Relaxed structures from a DFT study of these cases:
- a regular Si-Si bond with added H near the interface of SiO2 on Si(001) (model 2)
- a regular Si-Si bond near the interface of SiO2 on Si(001) (model 2)

They can include metastable forms and reference structures, such as a clean host or a free molecule. Learned potentials proposed many of the starting structures, and made any amorphous part.

A periodic cell (H7O84Si167, charge -1), relaxed in r2SCAN:
258
Lattice="12.1738 0 0 0 12.1738 0 0.0833 -0.0539 29.9199" pbc="T T T"
H 12.119 8.178 0.049
Si 9.073 6.949 0.21
Si 7.031 10.747 0.541
Si 4.11 5.246 0.671
O 7.854 7.933 0.656
Si 0.934 0.406 0.82
O 8.61 5.572 0.922
H 3.53 1.232 1.101
Si 10.072 3.007 1.09
O 3.86 6.797 1.054
Si 11.168 7.754 1.093
O 2.044 11.417 1.136
Si 4.914 1.763 1.216
Si 0.033 4.095 1.221
Si 10.908 11.644 1.256
Si 7.32 8.838 1.941
O 2.99 9.098 1.88
Si 6.15 0.059 2.208
Si 8.747 4.587 2.229
Si 1.137 2.329 2.3
Si 4.739 3.757 2.374
Si 3.542 7.648 2.416
Si 9.926 1.152 2.482
Si 12.062 6.066 2.464
Si 10.99 9.655 2.461
Si 2.513 10.561 2.453
Si 6.752 4.267 3.525
Si 5.592 7.997 3.503
Si 7.933 0.661 3.634
Si 9.035 9.179 3.623
Si 4.356 11.499 3.608
Si 2.956 3.001 3.683
Si 1.8 6.675 3.708
Si 10.281 5.457 3.825
Si 0.634 10.217 3.824
Si 11.65 1.816 3.882
Si 6.15 6.118 4.885
Si 3.679 1.159 4.979
Si 7.313 2.476 4.992
Si 4.945 9.72 5.006
Si 8.491 10.99 5.014
Si 2.383 4.829 5.052
Si 9.659 7.348 5.056
Si 0.049 12.101 5.126
Si 10.989 3.663 5.173
Si 1.211 8.427 5.17
Si 4.303 5.466 6.271
Si 1.893 0.555 6.421
Si 5.489 1.827 6.353
Si 9.118 3.037 6.428
Si 7.868 6.701 6.405
Si 3.105 9.095 6.375
Si 6.71 10.349 6.406
Si 10.335 11.533 6.401
Si 0.617 4.305 6.519
Si 11.52 7.85 6.468
Si 6.096 0.003 7.737
Si 4.878 3.659 7.714
Si 3.719 7.268 7.673
Si 9.739 1.189 7.761
Si 1.244 2.399 7.761
Si 8.513 4.875 7.772
Si 7.282 8.523 7.777
Si 10.941 9.72 7.773
Si 2.485 10.908 7.776
Si 0.085 6.13 7.911
Si 7.92 0.578 9.111
Si 11.58 1.787 9.12
Si 3.061 3.012 9.112
Si 6.69 4.245 9.122
Si 10.352 5.477 9.131
Si 5.447 7.902 9.122
Si 9.115 9.117 9.119
Si 0.605 10.345 9.112
Si 4.297 11.557 9.124
Si 2.095 6.802 9.312
H 3.409 7.249 10.239
Si 3.667 1.187 10.491
Si 7.279 2.382 10.464
Si 10.925 3.608 10.457
Si 2.436 4.808 10.483
Si 6.078 6.086 10.47
Si 9.712 7.306 10.482
Si 1.172 8.579 10.54
Si 4.86 9.736 10.485
Si 8.522 10.937 10.489
Si 12.188 12.143 10.509
Si 9.107 2.957 11.81
Si 0.58 4.229 11.793
Si 4.259 5.465 11.815
Si 7.894 6.718 11.839
Si 6.685 10.359 11.836
Si 1.855 0.561 11.878
Si 5.478 1.784 11.871
Si 11.506 7.944 11.861
Si 3.026 9.184 11.865
Si 10.357 11.5 11.87
Si 1.239 2.431 13.146
Si 8.491 4.821 13.09
Si 12.116 6.069 13.123
Si 3.674 7.327 13.129
Si 9.704 1.132 13.209
Si 4.905 3.652 13.181
Si 7.339 8.589 13.214
Si 10.961 9.72 13.334
Si 6.028 12.117 13.263
Si 2.43 10.94 13.355
Si 1.794 6.733 14.377
Si 11.591 1.783 14.456
Si 3.079 3.03 14.5
Si 6.739 4.256 14.533
Si 10.264 5.423 14.461
Si 5.502 7.948 14.505
Si 7.862 0.514 14.6
Si 9.119 9.16 14.709
Si 0.592 10.341 14.766
Si 4.26 11.502 14.756
Si 2.531 4.973 15.688
Si 10.962 3.594 15.775
Si 6.345 6.196 15.812
Si 7.395 2.439 15.86
Si 9.392 7.106 15.871
Si 12.139 0.132 16.022
Si 3.661 1.281 15.969
Si 1.148 8.342 15.972
Si 4.85 9.561 16.111
Si 8.476 10.979 16.16
O 7.857 6.65 16.443
Si 0.6 4.477 16.948
Si 4.212 6.024 17.026
Si 11.478 7.28 17.13
Si 5.559 1.985 17.204
Si 9.348 2.595 17.188
Si 10.092 0.268 17.254
Si 1.786 0.901 17.345
Si 3.201 8.216 17.286
Si 6.736 9.95 17.543
O 12.115 5.846 17.606
O 5.306 3.323 18.101
H 2.149 11.95 18.245
O 6.024 0.845 18.261
Si 1.446 2.989 18.506
O 11.327 8.074 18.538
O 9.136 3.367 18.653
Si 4.251 4.396 18.699
O 2.998 8.526 18.898
O 2.873 3.599 19.042
Si 6.017 11.6 19.018
O 9.889 10.157 19.193
Si 7.27 8.384 19.348
O 8.824 7.837 19.437
Si 10.476 11.651 19.409
O 6.248 7.109 19.497
Si 10.232 8.635 19.559
O 4.523 11.372 19.622
O 0.459 2.905 19.796
O 12.048 11.667 19.87
O 4.853 4.931 20.106
Si 8.897 3.206 20.248
O 7.053 11.692 20.271
O 7.882 1.98 20.511
Si 2.937 8.331 20.503
H 7.043 9.192 20.57
O 9.638 0.069 20.671
Si 5.369 6.358 20.653
O 2.32 0.031 20.808
O 1.439 7.91 20.949
Si 8.107 0.467 21.033
O 10.301 2.885 20.98
O 8.237 4.502 20.973
O 4.069 7.271 21.005
O 10.963 8.652 20.993
Si 3.648 11.275 20.971
Si 11.887 2.736 21.207
O 3.236 9.74 21.221
Si 0.744 12.092 21.181
Si 12.193 7.898 21.727
O 0.152 1.293 21.787
O 11.719 6.356 21.8
O 6.302 5.994 21.938
O 4.551 11.731 22.225
O 0.134 3.834 22.3
Si 7.338 4.791 22.304
O 0.661 10.956 22.302
H 7.919 0.352 22.482
O 6.592 3.415 22.756
Si 12.017 5.273 22.948
O 0.113 8.61 23.192
O 8.252 5.231 23.576
Si 12.224 10.189 23.567
O 1.159 5.782 23.714
Si 4.595 0.013 23.768
O 4.963 1.579 23.759
O 10.714 10.739 23.787
O 10.821 5.293 24.018
Si 6.117 2.641 24.099
O 3.138 11.915 24.421
Si 9.426 4.787 24.608
O 5.708 11.397 24.618
O 9.544 3.172 24.713
O 7.331 1.844 24.835
O 8.206 10.644 24.761
O 6.325 8.88 24.947
O 0.966 10.479 24.879
O 3.246 5.219 25.01
O 5.617 6.353 24.959
Si 9.727 11.092 25.021
O 5.498 3.745 25.093
O 9.671 0.535 25.223
Si 1.661 5.401 25.187
Si 6.727 10.394 25.344
Si 8.839 1.912 25.438
Si 4.751 5.1 25.504
Si 2.388 10.973 25.492
O 0.986 3.973 25.602
Si 6.055 7.604 25.883
O 3.322 9.706 25.874
O 9.203 5.454 26.069
O 1.288 6.62 26.192
O 10.303 10.172 26.217
O 2.926 2.456 26.556
O 7.391 7.252 26.721
O 0.464 1.553 26.81
Si 1.389 2.909 26.766
O 4.864 7.911 26.931
O 2.154 11.748 26.887
O 8.788 2.235 27.016
O 6.674 10.54 26.973
O 4.73 5.165 27.12
H 3.635 2.648 27.18
Si 8.283 6.025 27.275
Si 3.737 9.002 27.283
O 12.022 8.501 27.486
Si 1.097 7.43 27.586
Si 11.127 9.872 27.566
Si 0.905 0.229 27.671
O 7.304 4.816 27.753
O 12.003 11.21 27.836
O 2.429 8.301 27.923
O 5.432 2.92 28.074
O 1.148 3.694 28.14
Si 5.772 4.511 28.156
O 5.515 0.299 28.256
O 4.421 10.063 28.31
Si 5.841 10.871 28.358
O 9.279 0.149 28.485
Si 8.885 1.721 28.532
O 9.16 6.588 28.518
O 0.929 6.277 28.727
O 10.003 9.786 28.754
Si 5.868 1.678 29.041
O 1.272 0.74 29.164
O 7.463 1.833 29.285
Si 1.318 4.785 29.301
O 9.891 2.642 29.394
O 5.498 5.128 29.613
Si 9.392 11.094 29.582
O 2.894 4.718 29.739

A periodic cell (H7O84Si167, charge -1), relaxed in r2SCAN:
258
Lattice="12.1738 0 0 0 12.1738 0 0.0833 -0.0539 29.9199" pbc="T T T"
H 12.106 8.174 0.049
Si 9.067 6.945 0.214
Si 7.033 10.746 0.544
Si 4.107 5.235 0.673
O 7.844 7.923 0.66
Si 0.933 0.399 0.823
O 8.606 5.562 0.917
H 3.53 1.218 1.093
Si 10.079 3.003 1.088
O 3.849 6.785 1.055
Si 11.159 7.751 1.097
O 2.043 11.413 1.145
Si 4.913 1.749 1.219
Si 0.036 4.092 1.227
Si 10.912 11.632 1.263
Si 7.312 8.837 1.94
O 2.981 9.091 1.87
Si 6.144 0.045 2.22
Si 8.744 4.576 2.223
Si 1.138 2.321 2.298
Si 4.737 3.745 2.373
Si 3.536 7.644 2.413
Si 9.927 1.146 2.481
Si 12.057 6.066 2.466
Si 10.998 9.647 2.475
Si 2.514 10.552 2.458
Si 6.752 4.258 3.518
Si 5.585 8.006 3.498
Si 7.933 0.661 3.632
Si 9.029 9.184 3.619
Si 4.354 11.472 3.627
Si 2.956 2.982 3.68
Si 1.793 6.68 3.709
Si 10.273 5.452 3.819
Si 0.648 10.199 3.844
Si 11.652 1.804 3.88
Si 6.139 6.12 4.853
Si 3.684 1.146 4.981
Si 7.304 2.47 4.99
Si 2.39 4.827 5.025
Si 9.636 7.345 5.045
Si 4.91 9.686 5.04
Si 8.489 10.991 5.015
Si 0.057 12.094 5.131
Si 10.977 3.652 5.162
Si 1.257 8.424 5.203
Si 4.31 5.453 6.228
Si 1.902 0.542 6.428
Si 5.483 1.832 6.361
Si 9.109 3.032 6.423
Si 7.845 6.698 6.397
Si 11.503 7.887 6.424
Si 6.698 10.354 6.394
Si 10.335 11.536 6.402
Si 0.624 4.272 6.488
Si 3.15 8.97 6.495
Si 6.093 0.004 7.732
Si 4.864 3.684 7.71
Si 9.734 1.191 7.76
Si 1.25 2.389 7.768
Si 8.485 4.866 7.763
Si 12.117 6.092 7.818
Si 7.288 8.539 7.762
Si 10.944 9.727 7.78
Si 2.5 10.877 7.758
Si 3.755 7.025 7.914
H 4.16 5.678 8.827
Si 7.914 0.583 9.108
Si 11.578 1.786 9.116
Si 3.058 3.05 9.109
Si 6.668 4.257 9.12
Si 1.766 6.735 9.149
Si 9.115 9.12 9.121
Si 0.626 10.346 9.107
Si 4.284 11.579 9.115
Si 10.3 5.458 9.152
Si 5.501 7.96 9.157
Si 2.431 4.89 10.442
Si 3.656 1.212 10.481
Si 7.282 2.396 10.457
Si 10.937 3.604 10.466
Si 6.095 6.112 10.471
Si 9.72 7.317 10.493
Si 1.194 8.557 10.517
Si 4.877 9.784 10.498
Si 8.524 10.946 10.489
Si 12.191 12.141 10.505
Si 9.109 2.963 11.812
Si 0.601 4.25 11.788
Si 4.265 5.492 11.8
Si 1.855 0.57 11.872
Si 5.475 1.799 11.859
Si 7.905 6.727 11.856
Si 11.53 7.946 11.866
Si 3.04 9.189 11.859
Si 6.697 10.38 11.854
Si 10.36 11.506 11.869
Si 1.238 2.442 13.139
Si 8.502 4.828 13.097
Si 12.116 6.069 13.13
Si 3.683 7.336 13.136
Si 9.706 1.138 13.21
Si 4.895 3.67 13.166
Si 7.35 8.602 13.221
Si 10.967 9.726 13.332
Si 2.425 10.945 13.345
Si 6.032 12.14 13.267
Si 1.796 6.74 14.376
Si 11.593 1.794 14.454
Si 3.077 3.041 14.493
Si 6.735 4.27 14.524
Si 10.269 5.429 14.473
Si 5.512 7.961 14.508
Si 7.866 0.527 14.604
Si 9.127 9.169 14.713
Si 4.262 11.505 14.747
Si 0.595 10.347 14.766
Si 2.535 4.981 15.688
Si 10.968 3.6 15.781
Si 6.348 6.204 15.813
Si 7.395 2.452 15.858
Si 9.396 7.113 15.876
Si 12.144 0.143 16.021
Si 3.662 1.287 15.958
Si 1.152 8.348 15.973
Si 4.853 9.57 16.113
Si 8.482 10.989 16.162
O 7.86 6.656 16.445
Si 0.606 4.485 16.952
Si 4.216 6.03 17.027
Si 11.482 7.288 17.132
Si 5.559 1.989 17.198
Si 9.349 2.607 17.189
Si 10.096 0.278 17.255
Si 1.791 0.913 17.342
Si 3.205 8.222 17.287
Si 6.742 9.956 17.543
O 12.12 5.854 17.61
O 5.302 3.326 18.093
H 2.159 11.961 18.239
O 6.019 0.848 18.256
Si 1.451 2.998 18.509
O 11.335 8.085 18.538
O 9.138 3.378 18.654
Si 4.255 4.402 18.699
O 3 8.53 18.898
O 2.877 3.608 19.048
Si 6.018 11.605 19.017
O 9.892 10.164 19.193
Si 7.277 8.391 19.348
O 8.831 7.842 19.431
Si 10.479 11.657 19.41
O 6.253 7.118 19.5
Si 10.238 8.642 19.558
O 4.525 11.372 19.622
O 0.463 2.91 19.797
O 12.051 11.672 19.87
O 4.865 4.934 20.103
Si 8.9 3.213 20.249
O 7.055 11.7 20.268
O 7.884 1.986 20.508
Si 2.938 8.331 20.504
H 7.056 9.2 20.57
O 9.64 0.075 20.67
Si 5.375 6.362 20.654
O 2.323 0.032 20.807
O 1.44 7.909 20.948
Si 8.109 0.474 21.032
O 10.305 2.888 20.979
O 8.241 4.507 20.978
O 4.071 7.271 21.002
O 10.966 8.654 20.993
Si 3.651 11.275 20.972
Si 11.89 2.741 21.208
O 3.238 9.74 21.222
Si 0.747 12.095 21.181
Si 12.195 7.899 21.728
O 0.156 1.297 21.786
O 11.72 6.359 21.804
O 6.306 5.998 21.941
O 4.553 11.73 22.225
O 0.135 3.838 22.302
Si 7.34 4.793 22.308
O 0.662 10.959 22.303
H 7.921 0.358 22.48
O 6.591 3.417 22.755
Si 12.018 5.276 22.952
O 0.117 8.613 23.191
O 8.252 5.229 23.582
Si 12.227 10.191 23.568
O 1.16 5.783 23.72
Si 4.598 0.011 23.769
O 4.967 1.577 23.758
O 10.717 10.739 23.789
O 10.821 5.293 24.02
Si 6.119 2.64 24.099
O 3.142 11.915 24.422
Si 9.428 4.786 24.614
O 5.711 11.394 24.617
O 9.548 3.17 24.72
O 7.335 1.843 24.831
O 8.208 10.639 24.761
O 6.326 8.876 24.948
O 0.969 10.481 24.879
O 3.247 5.214 25.012
O 5.618 6.349 24.962
Si 9.729 11.089 25.023
O 5.501 3.741 25.095
O 9.672 0.532 25.226
Si 1.662 5.397 25.191
Si 6.73 10.39 25.345
Si 8.841 1.909 25.441
Si 4.752 5.095 25.509
Si 2.392 10.973 25.494
O 0.987 3.968 25.601
Si 6.056 7.601 25.885
O 3.324 9.706 25.874
O 9.204 5.453 26.074
O 1.29 6.613 26.199
O 10.305 10.168 26.219
O 2.926 2.463 26.567
O 7.39 7.25 26.723
O 0.464 1.549 26.812
Si 1.385 2.907 26.771
O 4.863 7.908 26.931
O 2.158 11.747 26.889
O 8.782 2.227 27.02
O 6.678 10.535 26.974
O 4.733 5.16 27.124
H 3.629 2.646 27.201
Si 8.284 6.024 27.279
Si 3.738 9.001 27.284
O 12.022 8.496 27.488
Si 1.099 7.428 27.591
Si 11.127 9.867 27.569
Si 0.907 0.224 27.673
O 7.306 4.814 27.759
O 12.006 11.204 27.836
O 2.43 8.302 27.923
O 5.438 2.915 28.082
O 1.13 3.696 28.14
Si 5.774 4.508 28.162
O 5.523 0.296 28.253
O 4.424 10.061 28.31
Si 5.846 10.868 28.36
O 9.286 0.145 28.491
Si 8.888 1.716 28.536
O 9.16 6.59 28.52
O 0.934 6.277 28.735
O 10.004 9.781 28.756
Si 5.873 1.672 29.047
O 1.272 0.734 29.167
O 7.468 1.828 29.293
Si 1.317 4.781 29.305
O 9.897 2.639 29.392
O 5.498 5.124 29.618
Si 9.395 11.088 29.588
O 2.895 4.703 29.732

A periodic cell (H7O84Si167, net moment 1 μB), relaxed in r2SCAN:
258
Lattice="12.1738 0 0 0 12.1738 0 0.0833 -0.0539 29.9199" pbc="T T T"
H 12.133 8.181 0.053
Si 9.076 6.952 0.204
Si 7.032 10.749 0.536
Si 4.114 5.248 0.665
O 7.86 7.938 0.655
Si 0.938 0.407 0.814
O 8.612 5.581 0.928
H 3.532 1.231 1.111
Si 10.072 3.009 1.085
O 3.868 6.799 1.053
Si 11.172 7.756 1.086
O 2.048 11.421 1.138
Si 4.917 1.762 1.214
Si 0.034 4.097 1.214
Si 10.912 11.646 1.256
Si 7.323 8.843 1.935
O 2.992 9.099 1.883
Si 6.154 0.057 2.206
Si 8.746 4.589 2.226
Si 1.139 2.332 2.293
Si 4.743 3.758 2.368
Si 3.547 7.649 2.411
Si 9.93 1.155 2.483
Si 12.062 6.067 2.458
Si 10.997 9.656 2.459
Si 2.518 10.564 2.45
Si 6.752 4.266 3.525
Si 5.596 7.998 3.499
Si 7.936 0.662 3.631
Si 9.039 9.185 3.618
Si 4.361 11.498 3.607
Si 2.962 2.998 3.674
Si 1.802 6.674 3.7
Si 10.284 5.457 3.819
Si 0.639 10.222 3.822
Si 11.657 1.817 3.878
Si 6.149 6.12 4.881
Si 3.683 1.159 4.974
Si 7.316 2.476 4.989
Si 2.397 4.831 5.041
Si 9.649 7.346 5.045
Si 4.948 9.715 5.007
Si 8.495 10.992 5.012
Si 0.052 12.104 5.125
Si 10.984 3.662 5.167
Si 1.224 8.428 5.162
Si 5.493 1.824 6.349
Si 4.309 5.459 6.276
Si 1.898 0.555 6.415
Si 9.119 3.033 6.428
Si 7.866 6.701 6.402
Si 11.512 7.885 6.439
Si 3.107 9.096 6.385
Si 6.711 10.355 6.402
Si 10.336 11.539 6.399
Si 0.636 4.277 6.5
Si 6.099 0.005 7.738
Si 4.887 3.653 7.713
Si 3.718 7.26 7.685
Si 9.74 1.189 7.763
Si 1.253 2.388 7.77
Si 8.508 4.872 7.766
Si 12.157 6.099 7.835
Si 7.291 8.529 7.766
Si 10.937 9.729 7.777
Si 2.49 10.913 7.774
Si 7.921 0.578 9.113
Si 11.584 1.776 9.12
Si 3.072 3.012 9.112
Si 6.692 4.245 9.126
Si 5.468 7.908 9.114
Si 9.113 9.119 9.125
Si 0.613 10.343 9.106
Si 4.297 11.561 9.123
Si 10.328 5.463 9.162
Si 1.95 6.738 9.196
H 3.136 7.364 10.128
Si 3.669 1.187 10.498
Si 7.284 2.382 10.468
Si 10.936 3.593 10.469
Si 2.439 4.819 10.475
Si 6.082 6.09 10.472
Si 9.709 7.311 10.494
Si 1.171 8.575 10.542
Si 4.857 9.739 10.488
Si 8.519 10.938 10.494
Si 12.19 12.134 10.518
Si 9.11 2.954 11.818
Si 0.587 4.235 11.799
Si 4.263 5.463 11.822
Si 6.684 10.356 11.842
Si 1.856 0.561 11.883
Si 5.482 1.784 11.873
Si 7.892 6.721 11.852
Si 11.507 7.935 11.874
Si 3.022 9.194 11.878
Si 10.355 11.498 11.875
Si 8.493 4.82 13.095
Si 12.117 6.064 13.136
Si 3.672 7.329 13.135
Si 9.706 1.13 13.216
Si 1.243 2.432 13.151
Si 4.904 3.649 13.186
Si 7.342 8.592 13.223
Si 10.966 9.723 13.339
Si 6.029 12.117 13.268
Si 2.426 10.948 13.368
Si 1.794 6.733 14.385
Si 11.592 1.784 14.459
Si 3.079 3.031 14.507
Si 6.739 4.259 14.536
Si 10.263 5.42 14.469
Si 5.504 7.95 14.51
Si 7.864 0.51 14.604
Si 9.123 9.16 14.716
Si 0.591 10.342 14.777
Si 4.265 11.5 14.762
Si 2.535 4.974 15.695
Si 10.963 3.592 15.782
Si 6.344 6.195 15.819
Si 7.395 2.437 15.859
Si 9.394 7.106 15.878
Si 12.14 0.136 16.029
Si 3.662 1.279 15.974
Si 1.15 8.342 15.98
Si 4.853 9.561 16.119
Si 8.478 10.979 16.169
O 7.858 6.649 16.44
Si 0.603 4.474 16.955
Si 4.214 6.023 17.036
Si 11.479 7.28 17.138
Si 5.562 1.983 17.207
Si 9.346 2.596 17.193
Si 10.092 0.268 17.262
Si 3.204 8.216 17.295
Si 1.788 0.899 17.351
O 12.116 5.845 17.607
Si 6.739 9.946 17.55
O 5.31 3.324 18.096
H 2.154 11.941 18.24
O 6.031 0.84 18.255
Si 1.449 2.986 18.514
O 11.328 8.077 18.539
O 9.131 3.369 18.651
Si 4.256 4.392 18.707
O 2.999 8.528 18.901
O 2.878 3.594 19.041
Si 6.017 11.6 19.023
O 9.888 10.156 19.19
O 8.827 7.834 19.433
Si 7.273 8.379 19.356
Si 10.476 11.647 19.419
O 6.247 7.107 19.497
Si 10.233 8.636 19.563
O 4.521 11.375 19.619
O 0.46 2.903 19.797
O 12.049 11.665 19.871
O 4.858 4.929 20.11
Si 8.895 3.206 20.25
O 7.056 11.689 20.27
O 7.881 1.977 20.507
Si 2.937 8.332 20.51
H 7.049 9.19 20.575
O 9.637 0.066 20.677
Si 5.371 6.357 20.658
O 2.32 0.029 20.803
O 1.438 7.914 20.949
Si 8.106 0.467 21.038
O 10.302 2.881 20.973
O 8.237 4.501 20.974
O 4.068 7.268 21.003
O 10.964 8.653 20.995
Si 3.65 11.277 20.973
Si 11.886 2.735 21.21
O 3.244 9.74 21.222
Si 0.745 12.089 21.184
Si 12.194 7.898 21.73
O 0.151 1.291 21.787
O 11.721 6.357 21.798
O 6.306 5.997 21.941
O 4.553 11.737 22.222
O 0.132 3.835 22.299
Si 7.34 4.791 22.308
O 0.663 10.953 22.304
H 7.914 0.353 22.486
O 6.59 3.417 22.755
Si 12.019 5.274 22.947
O 0.114 8.609 23.195
O 8.255 5.23 23.578
Si 12.226 10.188 23.571
O 1.163 5.78 23.711
Si 4.596 0.015 23.767
O 4.963 1.581 23.761
O 10.716 10.738 23.791
O 10.825 5.294 24.018
Si 6.117 2.642 24.1
O 3.139 11.913 24.418
Si 9.431 4.788 24.608
O 5.709 11.398 24.616
O 9.549 3.173 24.717
O 7.334 1.844 24.831
O 8.207 10.644 24.763
O 6.326 8.88 24.948
O 0.967 10.478 24.882
O 3.247 5.217 25.014
O 5.62 6.353 24.96
Si 9.729 11.093 25.023
O 5.502 3.744 25.097
O 9.673 0.536 25.227
Si 1.662 5.401 25.185
Si 6.728 10.394 25.341
Si 8.84 1.913 25.436
Si 4.753 5.099 25.504
Si 2.391 10.972 25.491
O 0.985 3.974 25.602
Si 6.057 7.604 25.883
O 3.325 9.707 25.876
O 9.208 5.456 26.07
O 1.288 6.619 26.19
O 10.303 10.176 26.224
O 2.925 2.45 26.552
O 7.392 7.253 26.724
O 0.462 1.553 26.811
Si 1.389 2.907 26.761
O 4.867 7.91 26.933
O 2.157 11.748 26.887
O 8.78 2.233 27.017
O 6.674 10.542 26.973
O 4.734 5.165 27.121
H 3.637 2.651 27.169
Si 8.287 6.026 27.271
Si 3.738 8.999 27.282
O 12.023 8.501 27.49
Si 1.099 7.431 27.582
Si 11.131 9.872 27.567
Si 0.907 0.229 27.668
O 7.312 4.816 27.758
O 12.007 11.21 27.845
O 2.431 8.299 27.924
O 5.439 2.92 28.076
O 1.154 3.691 28.14
Si 5.778 4.512 28.153
O 5.511 0.297 28.26
O 4.421 10.059 28.315
Si 5.838 10.87 28.351
O 9.286 0.15 28.489
Si 8.884 1.72 28.53
O 9.165 6.589 28.517
O 0.929 6.278 28.727
O 10.01 9.784 28.761
Si 5.871 1.677 29.038
O 1.275 0.742 29.164
O 7.465 1.824 29.293
Si 1.321 4.787 29.293
O 9.889 2.643 29.395
O 5.503 5.126 29.613
Si 9.396 11.093 29.58
O 2.892 4.719 29.746
